Relaxed crystal structures

Rh3AgIn4 (P4/mmm), relaxed in r2SCAN:
{"group": "P4/mmm", "cell": {"a": 3.161, "c": 13.847}, "sites": [["Ag", "1a", 0, 0, 0], ["Rh", "2g", 0, 0, 0.2601], ["Rh", "1b", 0, 0, 0.5], ["In", "2h", 0.5, 0.5, 0.1414], ["In", "2h", 0.5, 0.5, 0.3802]]}

Rh5AgIn4 (P4/m), relaxed in r2SCAN:
{"group": "P4/m", "cell": {"a": 7.135, "c": 3.199}, "sites": [["Ag", "1a", 0, 0, 0], ["In", "4j", 0.1974, 0.3915, 0], ["Rh", "4k", 0.3096, 0.1045, 0.5], ["Rh", "1d", 0.5, 0.5, 0.5]]}

Rh4AgIn5 (P4/m), no spin, relaxed in r2SCAN:
{"group": "P4/m", "cell": {"a": 7.438, "c": 3.103}, "sites": [["Ag", "1a", 0, 0, 0], ["Rh", "4j", 0.2059, 0.3742, 0], ["In", "4k", 0.3244, 0.0991, 0.5], ["In", "1d", 0.5, 0.5, 0.5]]}

Rh4AgIn5 (P3m1), relaxed in r2SCAN:
{"group": "P3m1", "cell": {"a": 4.474, "c": 10.928}, "sites": [["In", "1a", 0, 0, 0], ["In", "1a", 0, 0, 0.4839], ["Rh", "1b", "1/3", "2/3", 0.0717], ["Ag", "1b", "1/3", "2/3", 0.3214], ["Rh", "1b", "1/3", "2/3", 0.575], ["In", "1b", "1/3", "2/3", 0.8227], ["In", "1c", "2/3", "1/3", 0.1802], ["Rh", "1c", "2/3", "1/3", 0.4258], ["In", "1c", "2/3", "1/3", 0.674], ["Rh", "1c", "2/3", "1/3", 0.9251]]}

Rh2In3 (P-3m1), no spin, relaxed in r2SCAN:
{"group": "P-3m1", "cell": {"a": 4.492, "c": 5.494}, "sites": [["In", "1a", 0, 0, 0], ["In", "2d", "1/3", "2/3", 0.6467], ["Rh", "2d", "1/3", "2/3", 0.1498]]}

Rh7Ag2In8 (I4/mmm), relaxed in r2SCAN:
{"group": "I4/mmm", "cell": {"a": 3.16, "c": 57.509}, "sites": [["Rh", "2a", 0, 0, 0], ["Rh", "4e", 0, 0, 0.0574], ["Rh", "4e", 0, 0, 0.1146], ["Rh", "4e", 0, 0, 0.172], ["Ag", "4e", 0, 0, 0.2345], ["In", "4e", 0, 0, 0.299], ["In", "4e", 0, 0, 0.3566], ["In", "4e", 0, 0, 0.414], ["In", "4e", 0, 0, 0.4713]]}

Rh7Ag2In8 (I4/mmm), relaxed in PBEsol:
{"group": "I4/mmm", "cell": {"a": 3.131, "c": 57.515}, "sites": [["Rh", "2a", 0, 0, 0], ["Rh", "4e", 0, 0, 0.0576], ["Rh", "4e", 0, 0, 0.115], ["Rh", "4e", 0, 0, 0.1725], ["Ag", "4e", 0, 0, 0.2345], ["In", "4e", 0, 0, 0.2985], ["In", "4e", 0, 0, 0.3562], ["In", "4e", 0, 0, 0.4137], ["In", "4e", 0, 0, 0.4712]]}

Pt3AgIn6 (P-3m1), relaxed in PBEsol:
{"group": "P-3m1", "cell": {"a": 4.571, "c": 11.183}, "sites": [["Ag", "1a", 0, 0, 0], ["Pt", "1b", 0, 0, 0.5], ["Pt", "2d", "1/3", "2/3", 0.1645], ["In", "2c", 0, 0, 0.2609], ["In", "2d", "1/3", "2/3", 0.8995], ["In", "2d", "1/3", "2/3", 0.4182]]}

Pt4AgIn5 (P3m1), relaxed in r2SCAN:
{"group": "P3m1", "cell": {"a": 4.523, "c": 11.204}, "sites": [["In", "1a", 0, 0, 0], ["In", "1a", 0, 0, 0.4707], ["Pt", "1b", "1/3", "2/3", 0.0687], ["Ag", "1b", "1/3", "2/3", 0.3154], ["Pt", "1b", "1/3", "2/3", 0.5762], ["In", "1b", "1/3", "2/3", 0.8177], ["In", "1c", "2/3", "1/3", 0.1814], ["Pt", "1c", "2/3", "1/3", 0.4233], ["In", "1c", "2/3", "1/3", 0.6689], ["Pt", "1c", "2/3", "1/3", 0.9119]]}

Rh12Ag3In14 (P-3m1), relaxed in r2SCAN:
{"group": "P-3m1", "cell": {"a": 4.527, "c": 28.107}, "sites": [["Ag", "1a", 0, 0, 0], ["Ag", "2d", "1/3", "2/3", 0.034], ["In", "2d", "1/3", "2/3", 0.9277], ["Rh", "2c", 0, 0, 0.1081], ["In", "2d", "1/3", "2/3", 0.1393], ["Rh", "2d", "1/3", "2/3", 0.8268], ["In", "2c", 0, 0, 0.2051], ["Rh", "2d", "1/3", "2/3", 0.2388], ["In", "2d", "1/3", "2/3", 0.7285], ["Rh", "2c", 0, 0, 0.3037], ["In", "2d", "1/3", "2/3", 0.3371], ["Rh", "2d", "1/3", "2/3", 0.631], ["In", "2c", 0, 0, 0.406], ["Rh", "2d", "1/3", "2/3", 0.4323], ["In", "2d", "1/3", "2/3", 0.5295]]}

Rh4AgIn5 (R-3m), relaxed in r2SCAN:
{"group": "R-3m", "cell": {"a": 4.518, "c": 89.617}, "sites": [["Ag", "3a", 0, 0, 0], ["Ag", "6c", 0, 0, 0.3443], ["In", "6c", 0, 0, 0.6893], ["Rh", "6c", 0, 0, 0.0336], ["In", "6c", 0, 0, 0.3772], ["Rh", "6c", 0, 0, 0.7208], ["In", "6c", 0, 0, 0.0642], ["Rh", "6c", 0, 0, 0.408], ["In", "6c", 0, 0, 0.7526], ["Rh", "6c", 0, 0, 0.0942], ["In", "6c", 0, 0, 0.4397], ["In", "6c", 0, 0, 0.1248], ["Rh", "6c", 0, 0, 0.4701], ["In", "6c", 0, 0, 0.812], ["Rh", "6c", 0, 0, 0.1564], ["In", "3b", 0, 0, 0.5]]}

Rh13Ag3In14 (P-3m1), relaxed in r2SCAN:
{"group": "P-3m1", "cell": {"a": 4.541, "c": 28.15}, "sites": [["Ag", "1a", 0, 0, 0], ["Ag", "2d", "1/3", "2/3", 0.0339], ["In", "2d", "1/3", "2/3", 0.9282], ["Rh", "2c", 0, 0, 0.1071], ["In", "2d", "1/3", "2/3", 0.1384], ["Rh", "2d", "1/3", "2/3", 0.8279], ["In", "2c", 0, 0, 0.2038], ["Rh", "2d", "1/3", "2/3", 0.2379], ["In", "2d", "1/3", "2/3", 0.7301], ["Rh", "2c", 0, 0, 0.3026], ["In", "2d", "1/3", "2/3", 0.3359], ["Rh", "2d", "1/3", "2/3", 0.6316], ["In", "2c", 0, 0, 0.4013], ["Rh", "2d", "1/3", "2/3", 0.4344], ["In", "2d", "1/3", "2/3", 0.5329], ["Rh", "1b", 0, 0, 0.5]]}

Rh13Ag3In14 (P4/mmm), relaxed in r2SCAN:
{"group": "P4/mmm", "cell": {"a": 3.144, "c": 50.905}, "sites": [["Ag", "1c", 0.5, 0.5, 0], ["Ag", "2g", 0, 0, 0.0352], ["In", "2h", 0.5, 0.5, 0.0739], ["Rh", "2g", 0, 0, 0.1068], ["In", "2h", 0.5, 0.5, 0.1396], ["Rh", "2g", 0, 0, 0.1724], ["In", "2h", 0.5, 0.5, 0.205], ["Rh", "2g", 0, 0, 0.2377], ["In", "2h", 0.5, 0.5, 0.2705], ["Rh", "2g", 0, 0, 0.3033], ["In", "2h", 0.5, 0.5, 0.3361], ["Rh", "2g", 0, 0, 0.3689], ["In", "2h", 0.5, 0.5, 0.4017], ["Rh", "2g", 0, 0, 0.4345], ["In", "2h", 0.5, 0.5, 0.4672], ["Rh", "1b", 0, 0, 0.5]]}
